Relaxed crystal structures

Cs2NiTe2 (P-1), relaxed in r2SCAN:
{"group": "P-1", "cell": {"a": 6.973, "b": 7.838, "c": 9.124, "alpha": 114.15, "beta": 112.03, "gamma": 90.01}, "sites": [["Cs", "2i", 0.1391, 0.4676, 0.283], ["Cs", "2i", 0.3539, 0.1822, 0.7029], ["Ni", "2i", 0.2667, 0.9999, 0.0001], ["Te", "2i", 0.0886, 0.9287, 0.1808], ["Te", "2i", 0.4058, 0.7339, 0.8079]]}

CsNiO2 (C2/c), relaxed in r2SCAN:
{"group": "C2/c", "cell": {"a": 6.875, "b": 9.938, "c": 5.305, "beta": 104.81}, "sites": [["Ni", "4a", 0, 0, 0], ["Cs", "4e", 0, 0.34, 0.25], ["O", "8f", 0.1805, 0.0249, 0.3182]]}

Cs3NiO2(TeO3) (P-1), relaxed in r2SCAN:
{"group": "P-1", "cell": {"a": 10.685, "b": 10.772, "c": 5.011, "alpha": 90.26, "beta": 89.87, "gamma": 118.54}, "sites": [["Ni", "1a", 0, 0, 0], ["Ni", "1b", 0, 0, 0.5], ["Cs", "2i", 0.32, 0.9918, 0.2113], ["Cs", "2i", 0.0194, 0.3426, 0.2124], ["Cs", "2i", 0.6682, 0.6704, 0.2144], ["Te", "2i", 0.6635, 0.3232, 0.4292], ["O", "2i", 0.6685, 0.1677, 0.2734], ["O", "2i", 0.8154, 0.4764, 0.267], ["O", "2i", 0.5059, 0.3221, 0.2691], ["O", "2i", 0.1099, 0.1249, 0.2409], ["O", "2i", 0.9769, 0.8703, 0.2585]]}

Rb3NiO2(TeO3) (P-1), relaxed in r2SCAN:
{"group": "P-1", "cell": {"a": 10.218, "b": 10.299, "c": 4.709, "alpha": 90.16, "beta": 89.99, "gamma": 118.12}, "sites": [["Ni", "1a", 0, 0, 0], ["Ni", "1b", 0, 0, 0.5], ["Rb", "2i", 0.3271, 1, 0.2098], ["Rb", "2i", 0.0123, 0.3367, 0.2118], ["Rb", "2i", 0.6771, 0.6697, 0.2153], ["Te", "2i", 0.6647, 0.3239, 0.4459], ["O", "2i", 0.6675, 0.1607, 0.2768], ["O", "2i", 0.8242, 0.4818, 0.2737], ["O", "2i", 0.5024, 0.3275, 0.2734], ["O", "2i", 0.1271, 0.1322, 0.2509], ["O", "2i", 0.9975, 0.8658, 0.2491]]}

Cs3NiO2(O2)2 (P-1), relaxed in r2SCAN:
{"group": "P-1", "cell": {"a": 10.402, "b": 10.741, "c": 5.108, "alpha": 89.34, "beta": 73.69, "gamma": 58.31}, "sites": [["Ni", "1a", 0, 0, 0], ["Ni", "1b", 0, 0, 0.5], ["Cs", "2i", 0.4119, 0.8146, 0.0505], ["Cs", "2i", 0.159, 0.2334, 0.5805], ["Cs", "2i", 0.7819, 0.406, 0.2952], ["O", "2i", 0.5199, 0.0495, 0.472], ["O", "2i", 0.4862, 0.504, 0.1357], ["O", "2i", 0.1812, 0.4583, 0.2298], ["O", "2i", 0.2146, 0.3538, 0.0376], ["O", "2i", 0.0372, 0.0965, 0.236], ["O", "2i", 0.0661, 0.8595, 0.2058]]}
